Relaxed structures from a DFT study of the FeB-type TiSi(010) / 4 atomic planes of hcp Ru(0001) / FeB-type TiSi(010) junction

They can include metastable forms and reference structures, such as a clean host or a free molecule. Learned potentials proposed many of the starting structures, and made any amorphous part.

The stack (60 Ru, 84 Si and 84 Ti atoms), relaxed in r2SCAN under constraints:
228
Lattice="8.1704 0 0 -1.0572 11.8218 0 0 0 47" pbc="T T F"
Si 6.357 0.038 6.5
Si 1.386 1.174 6.5
Ti 4.106 1.554 6.5
Ti 7.402 2.567 6.5
Si 3.281 3.979 6.5
Si 6.481 5.114 6.5
Ti 1.03 5.495 6.5
Ti 4.326 6.507 6.5
Si 0.205 7.919 6.5
Si 3.405 9.055 6.5
Ti 6.125 9.436 6.5
Ti 1.251 10.448 6.5
Ti 0.001 0.008 8.322
Si 2.721 0.388 8.322
Si 5.921 1.524 8.322
Ti 1.8 2.936 8.322
Ti 5.096 3.948 8.322
Si -0.355 4.329 8.322
Si 2.845 5.464 8.322
Ti 6.894 6.877 8.322
Ti 2.02 7.889 8.322
Si 4.74 8.269 8.322
Si -0.231 9.405 8.322
Ti 3.818 10.817 8.322
Si 6.357 0.038 10.144
Si 1.386 1.174 10.144
Ti 4.106 1.554 10.144
Ti 7.402 2.567 10.144
Si 3.281 3.979 10.144
Si 6.481 5.114 10.144
Ti 1.03 5.495 10.144
Ti 4.326 6.507 10.144
Si 0.205 7.919 10.144
Si 3.405 9.055 10.144
Ti 6.125 9.436 10.144
Ti 1.251 10.448 10.144
Ti 0.008 0.005 11.975
Si 2.711 0.393 11.966
Si 5.927 1.51 11.968
Ti 1.796 2.941 11.971
Ti 5.102 3.937 11.969
Si -0.359 4.328 11.964
Si 2.847 5.455 11.961
Ti 6.892 6.883 11.975
Ti 2.021 7.883 11.968
Si 4.732 8.278 11.965
Si -0.232 9.4 11.97
Ti 3.812 10.822 11.977
Si 6.372 0.028 13.805
Si 1.386 1.191 13.798
Ti 4.109 1.545 13.766
Ti 7.393 2.564 13.786
Si 3.291 3.968 13.785
Si 6.482 5.111 13.782
Ti 1.034 5.494 13.77
Ti 4.332 6.501 13.752
Si 0.217 7.931 13.798
Si 3.389 9.052 13.792
Ti 6.119 9.42 13.791
Ti 1.243 10.459 13.779
Si 2.708 0.418 15.608
Si 5.902 1.486 15.612
Ti 1.812 2.969 15.641
Ti 5.108 3.953 15.617
Si -0.372 4.35 15.604
Si 2.884 5.46 15.573
Ti 6.886 6.885 15.575
Si 4.685 8.256 15.602
Si -0.227 9.419 15.63
Ti 3.807 10.798 15.627
Ti 0.021 0.053 15.667
Ti 2.004 7.896 15.657
Ti 7.424 2.514 17.341
Ti 1.115 5.54 17.336
Ti 4.11 1.561 17.416
Ti 4.347 6.476 17.414
Ti 6.079 9.359 17.387
Ti 1.305 10.487 17.414
Si 0.051 7.933 17.52
Si 1.483 1.238 17.555
Si 3.254 4.045 17.559
Si 6.607 5.063 17.598
Si 3.403 8.998 17.576
Si 5.275 11.815 17.577
Ru 1.444 3.232 19.099
Ru 1.654 7.967 19.203
Ru -0.025 0.814 19.419
Ru 2.746 0.818 19.546
Ru 6.853 3.345 19.547
Ru 2.876 5.585 19.499
Ru 4.353 8.002 19.546
Ru 5.456 0.899 19.597
Ru 4.198 3.221 19.604
Ru 0.056 5.607 19.557
Ru 6.992 7.968 19.587
Ru 0.16 10.264 19.558
Ru 2.971 10.359 19.578
Ru 5.683 10.38 19.621
Ru 5.556 5.611 19.666
Ru 1.337 1.679 21.571
Ru 6.837 1.705 21.628
Ru 0.093 4.02 21.596
Ru 2.773 4.017 21.604
Ru 1.493 6.406 21.597
Ru 0.183 8.744 21.635
Ru 2.915 8.766 21.613
Ru 4.074 1.688 21.665
Ru 5.486 4.038 21.736
Ru 4.191 6.425 21.687
Ru 6.908 6.42 21.714
Ru 5.623 8.78 21.705
Ru 1.582 11.091 21.655
Ru 4.328 11.146 21.714
Ru 7.041 11.13 21.683
Ru -0.014 0.885 23.718
Ru 2.699 0.87 23.686
Ru 5.446 0.925 23.745
Ru 1.404 3.235 23.695
Ru 0.12 5.596 23.687
Ru 2.836 5.59 23.714
Ru 1.541 7.978 23.665
Ru 2.954 10.327 23.735
Ru 4.113 3.25 23.787
Ru 6.844 3.271 23.765
Ru 5.534 5.609 23.803
Ru 4.254 7.998 23.796
Ru 6.935 7.995 23.805
Ru 0.19 10.31 23.773
Ru 5.691 10.337 23.83
Ru 1.471 6.404 25.734
Ru 1.345 1.636 25.78
Ru 4.056 1.657 25.822
Ru 6.868 1.752 25.842
Ru 0.036 4.047 25.814
Ru 6.971 6.408 25.844
Ru 2.83 8.794 25.796
Ru 1.571 11.116 25.804
Ru 2.675 4.013 25.854
Ru 4.151 6.43 25.901
Ru 0.174 8.67 25.854
Ru 4.281 11.198 25.855
Ru 7.052 11.202 25.982
Ru 5.374 4.048 26.198
Ru 5.583 8.784 26.303
Si 1.752 0.199 27.823
Si 3.624 3.017 27.825
Si 0.42 6.951 27.802
Si 3.773 7.969 27.841
Si 5.544 10.776 27.846
Si 6.976 4.081 27.88
Ti 5.722 1.527 27.986
Ti 0.948 2.655 28.014
Ti 2.681 5.538 27.986
Ti 2.918 10.453 27.984
Ti 5.913 6.474 28.065
Ti -0.397 9.5 28.06
Ti 8.064 0.139 29.734
Ti 5.024 4.119 29.744
Ti 3.22 1.216 29.773
Si 7.254 2.595 29.771
Si 2.343 3.759 29.799
Ti 0.141 5.129 29.825
Si 4.143 6.554 29.827
Si 7.399 7.665 29.797
Ti 1.919 8.061 29.783
Ti 5.216 9.046 29.759
Si 1.125 10.528 29.789
Si 4.319 11.596 29.793
Si 1.713 0.165 31.596
Ti 5.784 1.555 31.622
Ti 0.908 2.595 31.61
Si 3.638 2.962 31.608
Si 6.81 4.084 31.603
Ti 2.695 5.514 31.648
Ti 5.993 6.52 31.631
Si 0.545 6.904 31.618
Si 3.736 8.046 31.615
Ti -0.366 9.451 31.614
Ti 2.918 10.47 31.635
Si 5.641 10.824 31.603
Ti 8.077 0.187 33.425
Ti 3.215 1.192 33.423
Si 7.259 2.614 33.431
Si 2.295 3.736 33.436
Ti 5.006 4.132 33.433
Ti 0.135 5.132 33.426
Si 4.18 6.559 33.44
Si 7.386 7.687 33.437
Ti 1.925 8.077 33.432
Ti 5.231 9.073 33.429
Si 1.1 10.505 33.433
Si 4.316 11.622 33.434
Si 1.727 0.155 35.256
Ti 5.777 1.567 35.256
Ti 0.902 2.579 35.256
Si 3.622 2.959 35.256
Si 6.822 4.095 35.256
Ti 2.701 5.507 35.256
Ti 5.997 6.52 35.256
Si 0.547 6.9 35.256
Si 3.746 8.036 35.256
Ti -0.375 9.448 35.256
Ti 2.921 10.46 35.256
Si 5.641 10.841 35.256
Ti 8.083 0.185 37.079
Ti 3.209 1.197 37.079
Si 7.258 2.609 37.079
Si 2.287 3.745 37.079
Ti 5.007 4.126 37.079
Ti 0.133 5.138 37.079
Si 4.182 6.55 37.079
Si 7.382 7.686 37.079
Ti 1.931 8.066 37.079
Ti 5.228 9.079 37.079
Si 1.106 10.491 37.079
Si 4.306 11.626 37.079
Si 1.727 0.155 38.901
Ti 5.777 1.567 38.901
Ti 0.902 2.579 38.901
Si 3.622 2.959 38.901
Si 6.822 4.095 38.901
Ti 2.701 5.507 38.901
Ti 5.997 6.52 38.901
Si 0.547 6.9 38.901
Si 3.746 8.036 38.901
Ti -0.375 9.448 38.901
Ti 2.921 10.46 38.901
Si 5.641 10.841 38.901

The stack (60 Ru, 87 Si and 87 Ti atoms), relaxed in r2SCAN under constraints:
234
Lattice="8.1704 0 0 -1.0572 11.8218 0 0 0 47" pbc="T T F"
Si 6.349 0.029 6.5
Si 1.378 1.164 6.5
Ti 4.098 1.545 6.5
Ti 7.394 2.557 6.5
Si 3.273 3.969 6.5
Si 6.473 5.105 6.5
Ti 1.022 5.485 6.5
Ti 4.319 6.498 6.5
Si 0.197 7.91 6.5
Si 3.397 9.046 6.5
Ti 6.117 9.426 6.5
Ti 1.243 10.438 6.5
Si 2.713 0.379 8.322
Si 5.913 1.514 8.322
Ti 1.792 2.926 8.322
Ti 5.088 3.939 8.322
Si -0.363 4.319 8.322
Si 2.837 5.455 8.322
Ti 6.886 6.867 8.322
Ti 2.012 7.879 8.322
Si 4.732 8.26 8.322
Si -0.239 9.396 8.322
Ti 3.81 10.808 8.322
Ti 7.107 11.82 8.322
Si 6.349 0.029 10.144
Si 1.378 1.164 10.144
Ti 4.098 1.545 10.144
Ti 7.394 2.557 10.144
Si 3.273 3.969 10.144
Si 6.473 5.105 10.144
Ti 1.022 5.485 10.144
Ti 4.319 6.498 10.144
Si 0.197 7.91 10.144
Si 3.397 9.046 10.144
Ti 6.117 9.426 10.144
Ti 1.243 10.438 10.144
Si 2.685 0.376 11.967
Si 5.896 1.514 11.965
Ti 1.807 2.93 12.003
Ti 5.102 3.949 11.984
Si -0.349 4.332 11.97
Si 2.857 5.449 11.991
Ti 6.886 6.873 11.963
Ti 2.028 7.877 11.98
Si 4.722 8.256 11.962
Si -0.232 9.38 11.953
Ti 3.787 10.811 11.951
Ti 7.095 11.807 11.953
Si 6.305 0.001 13.748
Ti 6.121 9.422 13.741
Si 1.339 1.127 13.786
Ti 4.05 1.504 13.818
Ti 7.387 2.555 13.772
Si 3.323 3.999 13.843
Si 6.486 5.128 13.778
Ti 1.065 5.479 13.834
Ti 4.329 6.537 13.836
Si 0.217 7.879 13.782
Si 3.412 9.082 13.791
Ti 1.221 10.419 13.768
Ti 1.752 2.951 15.546
Si -0.259 9.31 15.542
Si 5.993 1.422 15.592
Si 7.769 4.345 15.581
Ti 6.91 6.855 15.639
Ti 2.085 7.92 15.617
Si 4.739 8.401 15.611
Ti 7.003 11.736 15.573
Si 2.409 0.234 15.733
Ti 5.173 4.02 15.68
Ti 3.695 10.876 15.654
Si 2.926 5.448 15.761
Ti 3.89 1.878 16.741
Ti 7.631 2.501 17.301
Ti 0.921 5.24 17.499
Ti 6.199 9.505 17.461
Ti 4.792 6.895 17.562
Si 6.501 5.041 17.749
Ti 0.969 9.624 17.652
Ti 6.008 0.219 17.947
Si 3.639 9.469 17.871
Ti 3.554 4.481 18.033
Si 2.427 11.639 18.047
Si 0.453 0.032 18.068
Si 1.804 2.666 18.063
Si 2.259 7.317 18.134
Si 7.507 7.324 18.099
Si 5.458 2.911 18.263
Ru 3.552 1.776 19.492
Ru 7.592 4.113 19.723
Ru 4.979 8.809 19.827
Ru 0.682 1.735 19.924
Ru 0.81 6.435 19.913
Ru -0.472 8.891 19.905
Ru 0.942 11.19 19.888
Ru 2.098 4.117 20.014
Ru 6.219 6.426 19.961
Ru 3.588 6.457 19.977
Ru 2.252 8.888 19.956
Ru 6.346 11.137 20.008
Ru 6.251 1.718 20.084
Ru 3.699 11.197 20.085
Ru 4.882 4.139 20.162
Ru 0.896 9.642 22.037
Ru 0.669 0.175 22.07
Ru 3.38 0.211 22.091
Ru 6.101 0.163 22.146
Ru 2.109 2.496 22.066
Ru 4.777 2.509 22.127
Ru 7.562 2.561 22.086
Ru 0.765 4.901 22.091
Ru 3.482 4.908 22.145
Ru 6.269 4.921 22.136
Ru -0.534 7.255 22.058
Ru 2.204 7.273 22.069
Ru 4.929 7.262 22.086
Ru 3.643 9.604 22.094
Ru 6.324 9.584 22.078
Ru 0.841 6.484 24.123
Ru -0.466 8.831 24.135
Ru 2.253 8.861 24.144
Ru 6.405 11.181 24.145
Ru 3.416 1.749 24.228
Ru 0.715 1.764 24.156
Ru 6.12 1.766 24.217
Ru 2.145 4.077 24.191
Ru 4.842 4.092 24.241
Ru 7.582 4.1 24.16
Ru 3.577 6.483 24.196
Ru 6.252 6.486 24.203
Ru 4.937 8.802 24.208
Ru 0.959 11.195 24.155
Ru 3.655 11.198 24.193
Ru 0.641 0.199 26.214
Ru 0.834 4.912 26.228
Ru -0.521 7.247 26.234
Ru 2.231 7.311 26.248
Ru 6.338 9.535 26.233
Ru 3.378 0.171 26.307
Ru 6.086 0.183 26.254
Ru 7.5 2.494 26.292
Ru 6.244 4.914 26.277
Ru 0.902 9.561 26.279
Ru 1.998 2.52 26.386
Ru 3.51 4.923 26.355
Ru 3.585 9.662 26.359
Ru 4.976 7.232 26.493
Ru 4.715 2.54 26.566
Si 6.405 11.055 28.011
Si 7.796 4.15 28.061
Si 0.877 6.483 28.072
Ti 0.773 10.878 28.211
Si 3.331 6.495 28.343
Si 4.897 9.209 28.339
Si 2.953 1.521 28.396
Si 6.125 2.484 28.435
Ti 5.005 0.017 28.601
Ti 0.335 1.518 28.612
Ti 2.159 4.097 28.613
Ti 5.355 4.985 28.624
Ti 7.253 8.278 28.565
Ti 2.382 8.809 28.648
Si 6.927 6.267 30.267
Ti 4.689 7.61 30.335
Si 6.643 1.188 30.381
Ti 4.415 2.685 30.382
Si 3.607 5.141 30.434
Si 0.575 9.253 30.372
Si 3.726 10.118 30.425
Ti 6.426 10.571 30.442
Si 1.797 2.368 30.472
Ti 7.696 3.687 30.484
Ti 1.41 6.697 30.483
Ti 1.666 11.682 30.571
Ti 5.203 0.134 32.231
Ti 0.333 1.196 32.235
Si 6.209 2.661 32.235
Ti 5.454 5.128 32.214
Si -0.036 5.513 32.202
Si 3.224 6.635 32.243
Ti 7.254 8.048 32.188
Si 5.062 9.386 32.231
Si 3.082 1.601 32.294
Ti 2.133 4.134 32.281
Ti 2.35 9.043 32.272
Si 0.1 10.584 32.256
Ti 7.724 3.737 34.034
Si 6.829 6.291 34.045
Ti 1.369 6.661 34.04
Ti 6.448 10.596 34.047
Si 6.685 1.206 34.056
Si 1.714 2.347 34.075
Ti 4.44 2.737 34.083
Si 3.633 5.158 34.064
Ti 4.673 7.666 34.065
Si 0.528 9.087 34.06
Si 3.748 10.213 34.065
Ti 1.591 11.616 34.063
Ti 5.211 0.163 35.884
Ti 0.337 1.175 35.884
Si 3.057 1.556 35.884
Si 6.257 2.692 35.884
Ti 2.135 4.104 35.884
Ti 5.432 5.116 35.884
Si -0.019 5.497 35.884
Si 3.181 6.632 35.884
Ti 7.23 8.044 35.884
Ti 2.356 9.057 35.884
Si 5.076 9.437 35.884
Si 0.105 10.573 35.884
Si 6.693 1.206 37.706
Si 1.722 2.342 37.706
Ti 4.442 2.722 37.706
Ti 7.738 3.734 37.706
Si 3.617 5.146 37.706
Si 6.816 6.282 37.706
Ti 1.366 6.663 37.706
Ti 4.662 7.675 37.706
Si 0.541 9.087 37.706
Si 3.741 10.223 37.706
Ti 6.461 10.603 37.706
Ti 1.586 11.616 37.706
Ti 5.211 0.163 39.528
Ti 0.337 1.175 39.528
Si 3.057 1.556 39.528
Si 6.257 2.692 39.528
Ti 2.135 4.104 39.528
Ti 5.432 5.116 39.528
Si -0.019 5.497 39.528
Si 3.181 6.632 39.528
Ti 7.23 8.044 39.528
Ti 2.356 9.057 39.528
Si 5.076 9.437 39.528
Si 0.105 10.573 39.528

One of the parted halves (60 Ru, 43 Si and 43 Ti atoms), relaxed in r2SCAN with the first 36 atoms held:
146
Lattice="8.1704 0 0 -1.0572 11.8218 0 0 0 47" pbc="T T F"
Si 6.336 0.058 6.5
Si 1.365 1.193 6.5
Ti 4.085 1.574 6.5
Ti 7.381 2.586 6.5
Si 3.26 3.998 6.5
Si 6.459 5.134 6.5
Ti 1.009 5.514 6.5
Ti 4.305 6.527 6.5
Si 0.184 7.939 6.5
Si 3.383 9.074 6.5
Ti 6.103 9.455 6.5
Ti 1.229 10.467 6.5
Ti 8.15 0.027 8.322
Si 2.7 0.408 8.322
Si 5.899 1.543 8.322
Ti 1.778 2.955 8.322
Ti 5.074 3.968 8.322
Si -0.376 4.348 8.322
Si 2.824 5.484 8.322
Ti 6.873 6.896 8.322
Ti 1.999 7.908 8.322
Si 4.719 8.289 8.322
Si -0.252 9.424 8.322
Ti 3.797 10.837 8.322
Si 6.336 0.058 10.144
Si 1.365 1.193 10.144
Ti 4.085 1.574 10.144
Ti 7.381 2.586 10.144
Si 3.26 3.998 10.144
Si 6.459 5.134 10.144
Ti 1.009 5.514 10.144
Ti 4.305 6.527 10.144
Si 0.184 7.939 10.144
Si 3.383 9.074 10.144
Ti 6.103 9.455 10.144
Ti 1.229 10.467 10.144
Ti 8.147 0.023 11.983
Si 2.682 0.405 11.974
Si 5.884 1.533 11.966
Ti 1.779 2.953 11.984
Ti 5.075 3.962 11.958
Si -0.375 4.348 11.966
Si 2.821 5.483 11.971
Ti 6.878 6.898 11.974
Ti 2.014 7.916 11.983
Si 4.721 8.293 11.962
Si -0.238 9.417 11.966
Ti 3.786 10.845 11.957
Si 6.3 0.037 13.78
Si 1.361 1.176 13.821
Ti 4.05 1.554 13.8
Ti 7.364 2.565 13.772
Si 3.267 4.023 13.785
Si 6.443 5.125 13.765
Ti 1.009 5.492 13.813
Ti 4.296 6.552 13.794
Si 0.206 7.921 13.798
Si 3.415 9.123 13.781
Ti 6.128 9.455 13.768
Ti 1.221 10.464 13.802
Ti 5.081 3.958 15.542
Si 5.88 1.489 15.59
Ti 1.796 2.995 15.555
Si 7.697 4.322 15.601
Ti 6.84 6.854 15.564
Ti 2.09 7.965 15.574
Si 4.727 8.383 15.596
Si -0.224 9.308 15.628
Ti 7.038 11.796 15.57
Si 2.575 0.394 15.726
Si 2.867 5.449 15.704
Ti 3.763 10.867 15.676
Ti 4.12 1.582 17.403
Ti 7.262 2.515 17.432
Ti 6.165 9.53 17.414
Ti 0.904 5.242 17.488
Ti 4.47 6.752 17.467
Ti 1.204 10.247 17.483
Si 6.14 0.048 17.711
Si 6.227 4.911 17.731
Si 3.563 9.311 17.714
Ti 3.525 4.19 17.842
Si 0.416 0.178 18.008
Si 1.644 2.568 17.998
Si 7.309 7.257 17.972
Si 1.884 7.528 18.008
Ru 3.383 11.239 19.572
Ru 5.887 1.722 19.655
Ru 7.379 4.136 19.695
Ru 3.3 6.451 19.742
Ru 4.759 8.814 19.727
Ru -0.694 8.897 19.726
Ru 0.418 1.769 19.827
Ru 3.183 1.764 19.758
Ru 4.704 4.118 19.848
Ru 0.578 6.485 19.792
Ru 5.992 6.452 19.818
Ru 2.014 8.947 19.835
Ru 0.716 11.234 19.839
Ru 6.122 11.16 19.806
Ru 1.871 4.143 19.851
Ru 0.394 0.186 21.94
Ru 3.156 0.194 21.877
Ru 5.838 0.193 21.865
Ru 4.552 2.53 21.892
Ru 1.827 2.552 21.94
Ru 7.252 2.567 21.892
Ru 0.528 4.932 21.935
Ru 3.264 4.919 21.919
Ru 6.003 4.921 21.941
Ru 1.955 7.285 21.923
Ru 4.663 7.275 21.892
Ru 7.391 7.295 21.921
Ru 6.104 9.625 21.894
Ru 0.649 9.653 21.922
Ru 3.414 9.669 21.868
Ru 0.443 1.769 24.014
Ru 3.18 1.758 24.02
Ru 5.896 1.753 24.009
Ru 1.877 4.129 24.03
Ru 4.606 4.119 24.024
Ru 7.326 4.122 24.029
Ru 0.575 6.499 24.026
Ru 3.301 6.491 24.021
Ru 6.021 6.496 24.023
Ru -0.722 8.858 24.026
Ru 2.012 8.864 24.006
Ru 4.724 8.858 24.015
Ru 0.708 11.226 24.014
Ru 3.429 11.224 23.994
Ru 6.128 11.214 24.005
Ru 0.396 0.187 26.04
Ru 3.121 0.195 26.049
Ru 5.844 0.178 26.048
Ru 0.643 9.642 26.046
Ru 3.371 9.646 26.046
Ru 6.083 9.647 26.047
Ru 1.82 2.542 26.056
Ru 7.259 2.546 26.054
Ru 4.544 2.551 26.054
Ru 0.52 4.924 26.06
Ru 3.243 4.911 26.056
Ru 5.964 4.914 26.057
Ru 1.944 7.291 26.054
Ru 4.665 7.289 26.05
Ru 7.388 7.278 26.061

One of the parted halves (42 Si and 42 Ti atoms), relaxed in r2SCAN with the first 36 atoms held:
84
Lattice="8.1704 0 0 -1.0572 11.8218 0 0 0 47" pbc="T T F"
Si 1.753 0.355 35.748
Ti 5.802 1.767 35.748
Ti 0.928 2.779 35.748
Si 3.648 3.16 35.748
Si 6.848 4.295 35.748
Ti 2.726 5.707 35.748
Ti 6.023 6.72 35.748
Si 0.572 7.1 35.748
Si 3.772 8.236 35.748
Ti -0.349 9.648 35.748
Ti 2.947 10.66 35.748
Si 5.667 11.041 35.748
Si 5.389 0.005 37.57
Ti 8.109 0.385 37.57
Ti 3.235 1.398 37.57
Si 7.284 2.81 37.57
Si 2.313 3.945 37.57
Ti 5.033 4.326 37.57
Ti 0.159 5.338 37.57
Si 4.208 6.75 37.57
Si 7.407 7.886 37.57
Ti 1.957 8.267 37.57
Ti 5.253 9.279 37.57
Si 1.132 10.691 37.57
Si 1.753 0.355 39.392
Ti 5.802 1.767 39.392
Ti 0.928 2.779 39.392
Si 3.648 3.16 39.392
Si 6.848 4.295 39.392
Ti 2.726 5.707 39.392
Ti 6.023 6.72 39.392
Si 0.572 7.1 39.392
Si 3.772 8.236 39.392
Ti -0.349 9.648 39.392
Ti 2.947 10.66 39.392
Si 5.667 11.041 39.392
Si 1.83 0.195 28.367
Si 3.509 3.272 28.364
Si 6.925 4.136 28.367
Si 0.433 7.212 28.364
Si 3.85 8.077 28.367
Si 5.528 11.154 28.364
Ti 5.733 1.807 28.628
Ti 0.949 2.705 28.632
Ti 2.658 5.747 28.628
Ti 6.044 6.646 28.632
Ti -0.418 9.688 28.628
Ti 2.968 10.587 28.632
Ti 8.088 0.396 30.238
Ti 3.243 1.375 30.238
Ti 5.012 4.337 30.237
Ti 0.167 5.315 30.238
Ti 1.937 8.278 30.237
Ti 5.262 9.256 30.238
Si 7.271 2.823 30.31
Si 2.325 3.93 30.31
Si 4.195 6.764 30.31
Si 7.42 7.87 30.31
Si 1.119 10.704 30.31
Si 4.344 11.811 30.31
Si 1.746 0.363 32.105
Ti 5.808 1.763 32.114
Ti 0.926 2.787 32.114
Si 3.654 3.151 32.105
Si 6.84 4.304 32.105
Ti 2.732 5.703 32.114
Ti 6.02 6.727 32.114
Si 0.579 7.091 32.105
Si 3.764 8.245 32.105
Ti -0.344 9.644 32.114
Ti 2.944 10.668 32.114
Si 5.673 11.032 32.105
Ti 8.102 0.397 33.922
Ti 3.244 1.388 33.922
Si 7.279 2.82 33.929
Si 2.322 3.939 33.93
Ti 5.026 4.337 33.922
Ti 0.169 5.329 33.922
Si 4.203 6.761 33.929
Si 7.417 7.879 33.93
Ti 1.951 8.278 33.922
Ti 5.263 9.269 33.922
Si 1.128 10.702 33.929
Si 4.341 11.82 33.93
